Relaxed structures: Fm-3m Cu(110) on Pa-3 PtAs2(110)

6 cells of Cu(110) on 1 of PtAs2(110), with [1-1-1] along [001]; the film is strained by −3.0% and −3.0% in the plane and +3.1% along its normal. The learned potential PET-MAD placed the film on the substrate, for up to three pairs of terminations. DFT then relaxed up to 6 Å on each side of the interface, with the rest of the substrate held and the rest of the film rigid, and the same atoms of each slab alone.

The interface (44 As, 60 Cu and 22 Pt atoms), relaxed in r2SCAN+rVV10:
126
Lattice="5.9958 0 0 0 8.4793 0 0 0 50.4" pbc="T T F"
As 3.774 0.871 7.365
As 2.268 5.168 8.179
As 3.786 3.196 8.41
Pt 5.856 0.208 8.462
Pt 0.057 4.231 8.493
As 2.261 0.057 9.172
As 5.275 6.431 9.281
Pt 2.998 6.35 10.33
Pt 2.988 2.118 10.542
As 0.74 3.08 10.462
As 5.269 1.182 10.558
As 0.675 6.37 11.323
As 3.682 4.28 11.573
Pt 5.993 4.26 12.542
As 3.687 7.456 12.524
As 2.298 0.934 12.59
Pt 5.995 8.452 12.573
As 2.301 4.24 13.543
As 5.299 2.12 13.691
Pt 2.998 2.12 14.677
As 5.299 5.373 14.677
Pt 2.998 6.359 14.677
As 0.697 7.346 14.677
As 0.697 2.12 15.662
As 3.695 0 15.81
Pt 0 0 16.796
As 3.695 3.254 16.796
Pt 0 4.24 16.796
As 2.301 5.226 16.796
As 2.301 0 17.782
As 5.299 6.359 17.93
As 5.299 1.134 18.916
Pt 2.998 2.12 18.916
As 0.697 3.106 18.916
Pt 2.998 6.359 18.916
As 0.697 6.359 19.902
As 3.695 4.24 20.05
Pt 0 0 21.036
As 2.301 0.986 21.036
Pt 0 4.24 21.036
As 3.695 7.493 21.036
As 2.301 4.24 22.022
As 5.299 2.12 22.17
Pt 2.998 2.12 23.156
As 5.299 5.373 23.156
Pt 2.998 6.359 23.156
As 0.697 7.346 23.156
As 0.697 2.12 24.142
As 3.695 0 24.29
Pt 5.993 0.003 25.272
As 3.696 3.257 25.278
Pt 0.003 4.242 25.258
As 2.303 5.219 25.274
As 2.304 8.462 26.258
As 5.308 6.358 26.41
As 5.277 1.155 27.402
Pt 2.987 2.108 27.387
As 0.694 3.108 27.36
Pt 3.012 6.333 27.398
As 0.735 6.366 28.371
As 3.697 4.195 28.602
Pt 0.001 4.287 29.409
Pt 5.984 8.449 29.433
As 2.264 0.909 29.478
As 3.695 7.424 29.591
As 2.138 4.071 30.569
Cu 0.106 2.218 30.837
Cu 2.879 6.152 31.506
Cu 4.672 0.34 31.615
Cu 2.671 1.905 31.569
Cu 4.821 4.482 31.59
Cu 0.771 7.41 31.585
Cu 0.803 5.277 32.765
Cu 0.733 1.02 32.889
Cu 4.77 2.443 32.886
Cu 2.804 3.936 32.903
Cu 4.801 6.687 32.875
Cu 2.748 8.162 32.892
Cu 2.762 1.778 34.141
Cu 0.785 3.165 34.128
Cu 4.81 4.596 34.148
Cu 2.781 6.025 34.136
Cu 4.753 0.329 34.179
Cu 0.775 7.379 34.159
Cu 0.779 1.044 35.444
Cu 4.778 2.469 35.444
Cu 2.788 3.892 35.438
Cu 0.791 5.273 35.431
Cu 4.77 6.699 35.461
Cu 2.769 8.122 35.467
Cu 4.776 0.35 36.739
Cu 2.78 1.764 36.732
Cu 0.782 3.167 36.734
Cu 4.784 4.585 36.74
Cu 2.776 5.996 36.74
Cu 0.776 7.4 36.734
Cu 0.78 1.05 38.029
Cu 4.777 2.464 38.029
Cu 2.779 3.877 38.029
Cu 0.78 5.29 38.029
Cu 4.777 6.703 38.029
Cu 2.779 8.117 38.029
Cu 4.777 0.344 39.305
Cu 2.779 1.757 39.305
Cu 0.78 3.17 39.305
Cu 4.777 4.583 39.305
Cu 2.779 5.997 39.305
Cu 0.78 7.41 39.305
Cu 0.782 1.048 40.579
Cu 4.779 2.462 40.579
Cu 2.781 3.875 40.579
Cu 0.782 5.288 40.579
Cu 4.779 6.701 40.579
Cu 2.781 8.114 40.579
Cu 4.778 0.343 41.895
Cu 2.78 1.756 41.895
Cu 0.781 3.169 41.895
Cu 4.778 4.582 41.895
Cu 2.78 5.996 41.895
Cu 0.781 7.409 41.895
Cu 0.78 1.049 43.095
Cu 4.777 2.463 43.095
Cu 2.778 3.876 43.095
Cu 0.78 5.289 43.095
Cu 4.777 6.702 43.095
Cu 2.778 8.115 43.095

The slab of Pa-3 PtAs2(110) alone (44 As and 22 Pt atoms), relaxed in r2SCAN+rVV10:
66
Lattice="5.9958 0 0 0 8.4793 0 0 0 38.4" pbc="T T F"
As 3.774 0.871 7.649
As 2.268 5.168 8.463
Pt 5.856 0.208 8.745
As 3.786 3.196 8.694
Pt 0.057 4.231 8.777
As 2.261 0.057 9.456
As 5.275 6.431 9.565
Pt 2.998 6.35 10.613
As 0.74 3.08 10.746
As 5.269 1.182 10.842
Pt 2.988 2.118 10.825
As 0.675 6.37 11.606
As 3.682 4.28 11.857
Pt 5.993 4.26 12.825
As 3.687 7.456 12.808
As 2.298 0.934 12.874
Pt 5.995 8.452 12.857
As 2.301 4.24 13.826
As 5.299 2.12 13.974
Pt 2.998 2.12 14.96
As 5.299 5.373 14.96
Pt 2.998 6.359 14.96
As 0.697 7.346 14.96
As 0.697 2.12 15.946
As 3.695 0 16.094
Pt 0 0 17.08
As 3.695 3.254 17.08
Pt 0 4.24 17.08
As 2.301 5.226 17.08
As 2.301 0 18.066
As 5.299 6.359 18.214
As 5.299 1.134 19.2
Pt 2.998 2.12 19.2
As 0.697 3.106 19.2
Pt 2.998 6.359 19.2
As 0.697 6.359 20.186
As 3.695 4.24 20.334
Pt 0 0 21.32
As 2.301 0.986 21.32
Pt 0 4.24 21.32
As 3.695 7.493 21.32
As 2.301 4.24 22.306
As 5.299 2.12 22.453
Pt 2.998 2.12 23.439
As 5.299 5.373 23.439
Pt 2.998 6.359 23.439
As 0.697 7.346 23.439
As 0.697 2.12 24.425
As 3.695 0 24.573
As 3.689 3.291 25.523
Pt 5.991 4.265 25.549
As 2.307 5.263 25.597
Pt 0.007 8.456 25.567
As 2.306 8.451 26.546
As 5.33 6.355 26.807
As 5.238 1.156 27.641
Pt 2.985 2.126 27.59
As 0.708 3.048 27.559
Pt 3.004 6.39 27.777
As 0.76 6.314 28.842
As 3.722 4.187 28.907
Pt 5.99 0.047 29.585
Pt 0.121 4.038 29.625
As 2.243 1.088 29.726
As 3.786 7.576 29.92
As 2.238 3.428 30.764

The strained slab of Fm-3m Cu(110) alone (60 Cu atoms), relaxed in r2SCAN+rVV10:
60
Lattice="5.9958 0 0 0 8.4793 0 0 0 25.6" pbc="T T F"
Cu 4.785 0.353 7.03
Cu 2.787 1.767 7.03
Cu 0.788 3.18 7.03
Cu 4.785 4.593 7.03
Cu 2.787 6.006 7.03
Cu 0.788 7.42 7.03
Cu 0.788 1.06 8.23
Cu 4.785 2.473 8.23
Cu 2.787 3.887 8.23
Cu 0.788 5.3 8.23
Cu 4.785 6.713 8.23
Cu 2.787 8.126 8.23
Cu 4.785 0.354 9.575
Cu 2.787 1.767 9.575
Cu 0.788 3.18 9.575
Cu 4.785 4.593 9.575
Cu 2.787 6.006 9.575
Cu 0.788 7.42 9.575
Cu 0.788 1.06 10.856
Cu 4.785 2.474 10.856
Cu 2.787 3.887 10.856
Cu 0.788 5.3 10.856
Cu 4.785 6.713 10.856
Cu 2.787 8.126 10.856
Cu 4.785 0.354 12.154
Cu 2.787 1.767 12.154
Cu 0.788 3.18 12.154
Cu 4.785 4.593 12.154
Cu 2.787 6.007 12.154
Cu 0.788 7.42 12.154
Cu 0.788 1.06 13.44
Cu 4.786 2.474 13.44
Cu 2.787 3.887 13.44
Cu 0.788 5.3 13.44
Cu 4.786 6.713 13.44
Cu 2.787 8.126 13.44
Cu 4.786 0.353 14.716
Cu 2.787 1.767 14.716
Cu 0.788 3.18 14.716
Cu 4.786 4.593 14.716
Cu 2.787 6.006 14.716
Cu 0.788 7.42 14.716
Cu 0.791 1.058 15.99
Cu 4.788 2.471 15.99
Cu 2.789 3.885 15.99
Cu 0.791 5.298 15.99
Cu 4.788 6.711 15.99
Cu 2.789 8.124 15.99
Cu 4.786 0.353 17.306
Cu 2.788 1.766 17.306
Cu 0.789 3.179 17.306
Cu 4.786 4.592 17.306
Cu 2.788 6.005 17.306
Cu 0.789 7.419 17.306
Cu 0.788 1.059 18.506
Cu 4.785 2.472 18.506
Cu 2.787 3.886 18.506
Cu 0.788 5.299 18.506
Cu 4.785 6.712 18.506
Cu 2.787 8.125 18.506
